Relaxed structures: Cmcm CaTi2O4(001) on Fm-3m Cu(110)

5 cells of CaTi2O4(001) on 8 of Cu(110), with [1-10] along [1-10]; the film is strained by +0.2% and −3.4% in the plane and +1.6% along its normal. The learned potential PET-MAD placed the film on the substrate, for up to three pairs of terminations. DFT then relaxed up to 6 Å on each side of the interface, with the rest of the substrate held and the rest of the film rigid, and the same atoms of each slab alone.

The interface (15 Ca, 80 Cu, 60 O and 30 Ti atoms), relaxed in r2SCAN+rVV10:
185
Lattice="5.0479 0 0 0 14.2775 0 0 0 40.32" pbc="T T F"
Cu 1.266 1.783 6.901
Cu 3.789 1.783 6.901
Cu 1.266 5.352 6.901
Cu 3.789 5.352 6.901
Cu 1.266 8.921 6.901
Cu 3.789 8.921 6.901
Cu 1.266 12.491 6.901
Cu 3.789 12.491 6.901
Cu 0.004 3.568 8.036
Cu 2.528 3.568 8.036
Cu 0.004 7.137 8.036
Cu 2.528 7.137 8.036
Cu 0.004 10.706 8.036
Cu 2.528 10.706 8.036
Cu 0.004 14.276 8.036
Cu 2.528 14.276 8.036
Cu 1.267 1.785 9.334
Cu 3.791 1.785 9.334
Cu 1.267 5.354 9.334
Cu 3.791 5.354 9.334
Cu 1.267 8.924 9.334
Cu 3.791 8.924 9.334
Cu 1.267 12.493 9.334
Cu 3.791 12.493 9.334
Cu 0.001 0 10.569
Cu 2.525 0 10.569
Cu 0.001 3.569 10.569
Cu 2.525 3.569 10.569
Cu 0.001 7.139 10.569
Cu 2.525 7.139 10.569
Cu 0.001 10.708 10.569
Cu 2.525 10.708 10.569
Cu 1.262 1.785 11.807
Cu 3.786 1.785 11.807
Cu 1.262 5.354 11.807
Cu 3.786 5.354 11.807
Cu 1.262 8.924 11.807
Cu 3.786 8.924 11.807
Cu 1.262 12.493 11.807
Cu 3.786 12.493 11.807
Cu 5.046 3.562 13.047
Cu 2.52 3.56 13.071
Cu 5.045 7.149 13.071
Cu 2.523 7.154 13.065
Cu 2.523 10.718 13.056
Cu 5.046 10.716 13.097
Cu 0 14.259 13.078
Cu 2.523 14.262 13.081
Cu 1.26 1.763 14.326
Cu 3.782 1.767 14.31
Cu 1.257 5.355 14.289
Cu 3.776 5.353 14.314
Cu 1.254 8.939 14.331
Cu 3.791 8.935 14.345
Cu 3.787 12.489 14.348
Cu 1.255 12.488 14.378
Cu 5.044 3.574 15.502
Cu 2.51 7.124 15.544
Cu 2.53 10.708 15.525
Cu 2.52 3.568 15.578
Cu 5.038 7.122 15.568
Cu 2.519 14.262 15.605
Cu 5.035 14.268 15.595
Cu 0.002 10.73 15.687
Cu 1.244 1.847 16.833
Cu 3.781 1.826 16.797
Cu 1.26 5.322 16.783
Cu 1.246 8.857 16.843
Cu 3.775 5.321 16.851
Cu 3.775 8.875 16.885
Cu 3.776 12.517 16.928
Cu 1.244 12.538 17.014
Cu 2.444 10.66 17.888
Cu 2.536 0.175 18.033
Cu 4.982 3.541 17.968
Cu 0.024 7.02 18.018
Cu 2.562 7.099 18.013
Cu 0.032 0.116 18.064
Cu 2.512 3.62 18.105
Cu 5.03 10.608 18.169
O 2.664 0.976 19.909
O 1.732 3.817 19.91
O 0.583 6.719 19.899
O 4.643 9.626 19.946
O 3.622 12.437 20.009
Ti 0.899 1.991 20.073
Ti 4.902 4.836 20.172
Ti 3.88 7.766 20.265
Ti 2.889 10.597 20.291
Ti 1.852 13.401 20.257
O 0.261 0.266 21.049
O 3.325 5.936 21.039
O 4.36 3.061 21.071
O 2.276 8.822 21.056
O 1.27 11.656 21.09
Ti 1.599 6.968 21.534
Ti 3.594 1.276 21.561
Ti 2.634 4.108 21.561
Ti 0.571 9.842 21.597
Ti 4.603 12.711 21.58
O 1.833 2.284 21.979
O 0.835 5.13 21.958
O 4.845 8.016 22.023
O 2.798 13.749 22.034
O 3.847 10.87 22.071
Ca 1.27 0.57 23.416
Ca 0.29 3.406 23.387
Ca 4.323 6.258 23.399
Ca 3.284 9.112 23.44
Ca 2.28 11.986 23.434
O 4.145 1.455 23.49
O 3.155 4.297 23.49
O 2.128 7.143 23.466
O 1.128 10.015 23.498
O 0.113 12.888 23.504
O 1.764 2.28 24.906
O 0.754 5.135 24.906
O 4.792 7.991 24.906
O 3.783 10.846 24.906
O 2.773 13.702 24.906
Ti 3.587 1.266 25.327
Ti 2.577 4.122 25.327
Ti 1.568 6.977 25.327
Ti 0.558 9.833 25.327
Ti 4.596 12.688 25.327
O 0.175 0.189 25.987
O 4.213 3.045 25.987
O 3.204 5.901 25.987
O 2.194 8.756 25.987
O 1.185 11.612 25.987
Ti 0.797 1.967 26.653
Ti 4.836 4.823 26.653
Ti 3.826 7.678 26.653
Ti 2.817 10.534 26.653
Ti 1.807 13.389 26.653
O 2.624 0.956 27.07
O 1.614 3.812 27.07
O 0.604 6.667 27.07
O 4.643 9.523 27.07
O 3.633 12.378 27.07
O 0.248 1.802 28.535
Ca 3.115 2.687 28.535
O 4.287 4.658 28.535
Ca 2.105 5.543 28.535
O 3.277 7.513 28.535
Ca 1.096 8.398 28.535
O 2.267 10.369 28.535
Ca 0.086 11.254 28.535
O 1.258 13.224 28.535
Ca 4.124 14.109 28.535
O 2.613 0.962 29.989
O 1.604 3.817 29.989
O 0.594 6.673 29.989
O 4.632 9.528 29.989
O 3.623 12.384 29.989
Ti 0.802 1.972 30.383
Ti 4.84 4.827 30.383
Ti 3.83 7.683 30.383
Ti 2.821 10.538 30.383
Ti 1.811 13.394 30.383
O 0.172 0.182 31.034
O 4.21 3.037 31.034
O 3.2 5.893 31.034
O 2.191 8.748 31.034
O 1.181 11.604 31.034
Ti 3.605 1.249 31.748
Ti 2.596 4.105 31.748
Ti 1.586 6.96 31.748
Ti 0.577 9.816 31.748
Ti 4.615 12.671 31.748
O 1.762 2.258 32.184
O 0.753 5.113 32.184
O 4.791 7.969 32.184
O 3.781 10.824 32.184
O 2.772 13.68 32.184
Ca 1.183 0.508 33.495
O 4.239 1.434 33.478
Ca 0.174 3.363 33.495
O 3.229 4.29 33.478
Ca 4.212 6.219 33.495
O 2.22 7.145 33.478
Ca 3.203 9.074 33.495
O 1.21 10.001 33.478
Ca 2.193 11.93 33.495
O 0.201 12.856 33.478

The strained slab of Cmcm CaTi2O4(001) alone (15 Ca, 60 O and 30 Ti atoms), relaxed in r2SCAN+rVV10:
105
Lattice="5.0479 0 0 0 14.2775 0 0 0 26.88" pbc="T T F"
O 2.546 0.967 6.6
O 1.536 3.822 6.6
O 0.527 6.678 6.6
O 4.565 9.533 6.6
O 3.556 12.389 6.6
Ti 0.97 2.031 7.17
Ti 5.008 4.886 7.17
Ti 3.999 7.742 7.17
Ti 2.989 10.597 7.17
Ti 1.98 13.453 7.17
O 0.263 0.222 7.729
O 4.301 3.078 7.729
O 3.291 5.933 7.729
O 2.282 8.789 7.729
O 1.272 11.644 7.729
Ti 3.641 1.278 8.289
Ti 2.632 4.134 8.289
Ti 1.622 6.989 8.289
Ti 0.613 9.845 8.289
Ti 4.651 12.7 8.289
O 1.813 2.293 8.832
O 0.804 5.149 8.832
O 4.842 8.004 8.832
O 3.833 10.86 8.832
O 2.823 13.715 8.832
Ca 1.271 0.544 10.233
O 4.162 1.441 10.214
Ca 0.262 3.4 10.233
O 3.152 4.296 10.214
Ca 4.3 6.255 10.233
O 2.143 7.152 10.214
Ca 3.291 9.111 10.233
O 1.133 10.007 10.214
Ca 2.281 11.966 10.233
O 0.124 12.863 10.214
O 1.778 2.277 11.661
O 0.768 5.133 11.661
O 4.806 7.988 11.661
O 3.797 10.844 11.661
O 2.787 13.699 11.661
Ti 3.601 1.264 12.082
Ti 2.592 4.12 12.082
Ti 1.582 6.975 12.082
Ti 0.573 9.831 12.082
Ti 4.611 12.686 12.082
O 0.19 0.187 12.742
O 4.228 3.043 12.742
O 3.218 5.898 12.742
O 2.209 8.754 12.742
O 1.199 11.609 12.742
Ti 0.812 1.965 13.408
Ti 4.85 4.821 13.408
Ti 3.84 7.676 13.408
Ti 2.831 10.532 13.408
Ti 1.821 13.387 13.408
O 2.638 0.954 13.826
O 1.628 3.809 13.826
O 0.619 6.665 13.826
O 4.657 9.52 13.826
O 3.647 12.376 13.826
O 0.263 1.8 15.291
Ca 3.129 2.685 15.29
O 4.301 4.655 15.291
Ca 2.119 5.541 15.29
O 3.291 7.511 15.291
Ca 1.11 8.396 15.29
O 2.282 10.366 15.291
Ca 0.1 11.252 15.29
O 1.272 13.222 15.291
Ca 4.139 14.107 15.29
O 2.627 0.96 16.744
O 1.618 3.815 16.744
O 0.608 6.67 16.744
O 4.647 9.526 16.744
O 3.637 12.381 16.744
Ti 0.816 1.97 17.138
Ti 4.854 4.825 17.138
Ti 3.845 7.681 17.138
Ti 2.835 10.536 17.138
Ti 1.826 13.392 17.138
O 0.186 0.179 17.789
O 4.224 3.035 17.789
O 3.215 5.89 17.789
O 2.205 8.746 17.789
O 1.195 11.601 17.789
Ti 3.62 1.247 18.504
Ti 2.61 4.103 18.504
Ti 1.601 6.958 18.504
Ti 0.591 9.814 18.504
Ti 4.629 12.669 18.504
O 1.777 2.255 18.939
O 0.767 5.111 18.939
O 4.805 7.966 18.939
O 3.796 10.822 18.939
O 2.786 13.677 18.939
O 4.253 1.432 20.233
O 3.243 4.287 20.233
O 2.234 7.143 20.233
O 1.224 9.999 20.233
O 0.215 12.854 20.233
Ca 1.198 0.505 20.25
Ca 0.188 3.361 20.25
Ca 4.226 6.216 20.25
Ca 3.217 9.072 20.25
Ca 2.207 11.927 20.25

The interface (15 Ca, 80 Cu, 60 O and 30 Ti atoms), relaxed in r2SCAN+rVV10:
185
Lattice="5.0479 0 0 0 14.2775 0 0 0 40.32" pbc="T T F"
Cu 1.266 1.783 6.521
Cu 3.789 1.783 6.521
Cu 1.266 5.352 6.521
Cu 3.789 5.352 6.521
Cu 1.266 8.921 6.521
Cu 3.789 8.921 6.521
Cu 1.266 12.491 6.521
Cu 3.789 12.491 6.521
Cu 0.004 3.568 7.656
Cu 2.528 3.568 7.656
Cu 0.004 7.137 7.656
Cu 2.528 7.137 7.656
Cu 0.004 10.706 7.656
Cu 2.528 10.706 7.656
Cu 0.004 14.276 7.656
Cu 2.528 14.276 7.656
Cu 1.267 1.785 8.954
Cu 3.791 1.785 8.954
Cu 1.267 5.354 8.954
Cu 3.791 5.354 8.954
Cu 1.267 8.924 8.954
Cu 3.791 8.924 8.954
Cu 1.267 12.493 8.954
Cu 3.791 12.493 8.954
Cu 0.001 0 10.189
Cu 2.525 0 10.189
Cu 0.001 3.569 10.189
Cu 2.525 3.569 10.189
Cu 0.001 7.139 10.189
Cu 2.525 7.139 10.189
Cu 0.001 10.708 10.189
Cu 2.525 10.708 10.189
Cu 1.262 1.785 11.427
Cu 3.786 1.785 11.427
Cu 1.262 5.354 11.427
Cu 3.786 5.354 11.427
Cu 1.262 8.924 11.427
Cu 3.786 8.924 11.427
Cu 1.262 12.493 11.427
Cu 3.786 12.493 11.427
Cu 2.523 3.568 12.671
Cu 5.047 3.567 12.677
Cu 0 7.147 12.693
Cu 2.522 7.145 12.666
Cu 2.522 10.71 12.694
Cu 5.047 10.71 12.68
Cu 2.523 14.27 12.698
Cu 5.046 14.27 12.666
Cu 1.261 1.774 13.938
Cu 1.257 5.358 13.936
Cu 3.789 5.358 13.95
Cu 3.781 1.774 13.952
Cu 1.259 8.931 13.972
Cu 3.783 8.929 13.957
Cu 1.265 12.492 13.974
Cu 3.778 12.493 13.959
Cu 2.518 3.567 15.134
Cu 2.52 7.14 15.126
Cu 5.045 14.272 15.129
Cu 0 3.559 15.158
Cu 5.046 7.141 15.209
Cu 2.523 10.712 15.211
Cu 5.043 10.717 15.158
Cu 2.519 14.276 15.238
Cu 1.261 1.796 16.464
Cu 3.776 1.788 16.497
Cu 1.254 5.337 16.465
Cu 3.784 5.324 16.486
Cu 3.788 8.913 16.508
Cu 3.778 12.526 16.526
Cu 1.264 8.899 16.554
Cu 1.272 12.521 16.561
Cu 0.01 0.071 17.531
Cu 2.545 7.083 17.523
Cu 0.001 10.722 17.542
Cu 2.512 3.538 17.557
Cu 5.031 3.582 17.62
Cu 5.026 7.082 17.68
Cu 2.527 10.702 17.661
Cu 2.517 0.037 17.764
Ca 2.898 5.082 19.927
Ca 3.855 2.136 19.954
Ca 1.883 7.932 20.055
Ca 4.821 13.532 20.1
Ca 0.816 10.719 20.196
O 2.796 0.211 20.372
O 1.88 3.126 20.413
O 0.858 5.971 20.427
O 4.872 8.767 20.45
O 3.818 11.608 20.443
O 0.306 1.02 21.607
O 4.368 3.866 21.607
O 3.355 6.712 21.632
O 2.347 9.565 21.664
O 1.32 12.444 21.653
Ti 2.139 0.024 22.022
Ti 1.143 2.874 21.997
Ti 0.142 5.71 22.016
Ti 4.185 8.548 22.061
Ti 3.169 11.424 22.08
O 2.706 1.783 22.856
O 1.699 4.627 22.877
O 0.699 7.471 22.888
O 4.747 10.336 22.872
O 3.717 13.217 22.858
Ti 4.409 0.749 23.403
Ti 3.408 3.587 23.398
Ti 2.4 6.429 23.412
Ti 1.39 9.283 23.425
Ti 0.367 12.166 23.418
O 0.126 2.562 23.82
O 4.164 5.408 23.828
O 3.16 8.258 23.846
O 2.144 11.123 23.845
O 1.131 13.997 23.822
O 3.855 0.551 25.269
Ca 1.674 1.436 25.269
O 2.846 3.407 25.269
Ca 0.664 4.292 25.269
O 1.836 6.262 25.269
Ca 4.703 7.147 25.269
O 0.827 9.118 25.269
Ca 3.693 10.003 25.269
O 4.865 11.973 25.269
Ca 2.683 12.858 25.269
O 0.174 2.561 26.735
O 4.213 5.417 26.735
O 3.203 8.272 26.735
O 2.193 11.128 26.735
O 1.184 13.983 26.735
Ti 4.408 0.714 27.152
Ti 3.398 3.57 27.152
Ti 2.389 6.425 27.152
Ti 1.379 9.281 27.152
Ti 0.37 12.136 27.152
O 2.772 1.792 27.817
O 1.762 4.648 27.817
O 0.753 7.503 27.817
O 4.791 10.359 27.817
O 3.781 13.214 27.817
Ti 2.148 0.015 28.48
Ti 1.138 2.87 28.48
Ti 0.128 5.725 28.48
Ti 4.167 8.581 28.48
Ti 3.157 11.437 28.48
O 0.324 1.028 28.897
O 4.362 3.884 28.897
O 3.352 6.739 28.897
O 2.343 9.595 28.897
O 1.333 12.45 28.897
O 2.697 0.183 30.345
Ca 3.844 2.142 30.316
O 1.687 3.039 30.345
Ca 2.834 4.997 30.316
O 0.678 5.894 30.345
Ca 1.825 7.853 30.316
O 4.716 8.75 30.345
Ca 0.815 10.708 30.316
O 3.707 11.605 30.345
Ca 4.854 13.564 30.316
O 0.357 1.039 31.719
O 4.395 3.894 31.719
O 3.386 6.75 31.719
O 2.376 9.605 31.719
O 1.367 12.461 31.719
Ti 2.18 0.031 32.27
Ti 1.171 2.887 32.27
Ti 0.161 5.742 32.27
Ti 4.199 8.598 32.27
Ti 3.19 11.453 32.27
O 2.844 1.829 32.835
O 1.835 4.685 32.835
O 0.825 7.54 32.835
O 4.864 10.396 32.835
O 3.854 13.251 32.835
Ti 4.558 0.777 33.351
Ti 3.548 3.632 33.351
Ti 2.539 6.488 33.351
Ti 1.529 9.343 33.351
Ti 0.52 12.199 33.351
O 0.083 2.569 33.93
O 4.122 5.424 33.93
O 3.112 8.28 33.93
O 2.103 11.135 33.93
O 1.093 13.991 33.93

The strained slab of Cmcm CaTi2O4(001) alone (15 Ca, 60 O and 30 Ti atoms), relaxed in r2SCAN+rVV10:
105
Lattice="5.0479 0 0 0 14.2775 0 0 0 26.88" pbc="T T F"
Ca 3.828 2.143 6.551
Ca 2.818 4.999 6.551
Ca 1.809 7.854 6.551
Ca 0.799 10.71 6.551
Ca 4.838 13.565 6.551
O 2.833 0.21 6.669
O 1.823 3.066 6.669
O 0.814 5.921 6.669
O 4.852 8.777 6.669
O 3.842 11.632 6.669
O 0.331 1.019 7.929
O 4.37 3.875 7.929
O 3.36 6.731 7.929
O 2.35 9.586 7.929
O 1.341 12.441 7.929
Ti 2.182 0.01 8.371
Ti 1.173 2.865 8.371
Ti 0.163 5.721 8.371
Ti 4.201 8.576 8.371
Ti 3.192 11.432 8.371
O 2.753 1.791 9.135
O 1.744 4.647 9.135
O 0.734 7.502 9.135
O 4.772 10.358 9.135
O 3.763 13.213 9.135
Ti 4.416 0.74 9.733
Ti 3.407 3.596 9.733
Ti 2.397 6.451 9.733
Ti 1.388 9.307 9.733
Ti 0.378 12.162 9.733
O 0.155 2.573 10.13
O 4.194 5.429 10.13
O 3.184 8.284 10.13
O 2.175 11.14 10.13
O 1.165 13.995 10.13
O 3.864 0.558 11.59
Ca 1.682 1.444 11.589
O 2.854 3.414 11.59
Ca 0.673 4.299 11.589
O 1.845 6.269 11.59
Ca 4.711 7.155 11.589
O 0.835 9.125 11.59
Ca 3.701 10.01 11.589
O 4.873 11.98 11.59
Ca 2.692 12.866 11.589
O 0.183 2.568 13.055
O 4.221 5.424 13.055
O 3.211 8.279 13.055
O 2.202 11.135 13.055
O 1.192 13.99 13.055
Ti 4.416 0.721 13.472
Ti 3.407 3.577 13.472
Ti 2.397 6.433 13.472
Ti 1.387 9.288 13.472
Ti 0.378 12.143 13.472
O 2.78 1.8 14.137
O 1.771 4.655 14.137
O 0.761 7.511 14.137
O 4.799 10.366 14.137
O 3.79 13.222 14.137
Ti 2.156 0.022 14.8
Ti 1.146 2.877 14.8
Ti 0.137 5.733 14.8
Ti 4.175 8.588 14.8
Ti 3.165 11.444 14.8
O 0.332 1.035 15.217
O 4.37 3.891 15.217
O 3.361 6.746 15.217
O 2.351 9.602 15.217
O 1.341 12.457 15.217
Ca 3.852 2.149 16.637
Ca 2.843 5.005 16.637
Ca 1.833 7.86 16.637
Ca 0.824 10.716 16.637
Ca 4.862 13.571 16.637
O 2.705 0.191 16.665
O 1.696 3.046 16.665
O 0.686 5.902 16.665
O 4.724 8.757 16.665
O 3.715 11.613 16.665
O 0.365 1.046 18.039
O 4.404 3.902 18.039
O 3.394 6.757 18.039
O 2.385 9.613 18.039
O 1.375 12.468 18.039
Ti 2.189 0.039 18.59
Ti 1.179 2.894 18.59
Ti 0.169 5.75 18.59
Ti 4.208 8.605 18.59
Ti 3.198 11.461 18.59
O 2.853 1.837 19.156
O 1.843 4.692 19.156
O 0.834 7.548 19.156
O 4.872 10.403 19.156
O 3.862 13.259 19.156
Ti 4.566 0.784 19.671
Ti 3.557 3.64 19.671
Ti 2.547 6.495 19.671
Ti 1.538 9.351 19.671
Ti 0.528 12.206 19.671
O 0.092 2.576 20.25
O 4.13 5.431 20.25
O 3.12 8.287 20.25
O 2.111 11.142 20.25
O 1.101 13.998 20.25
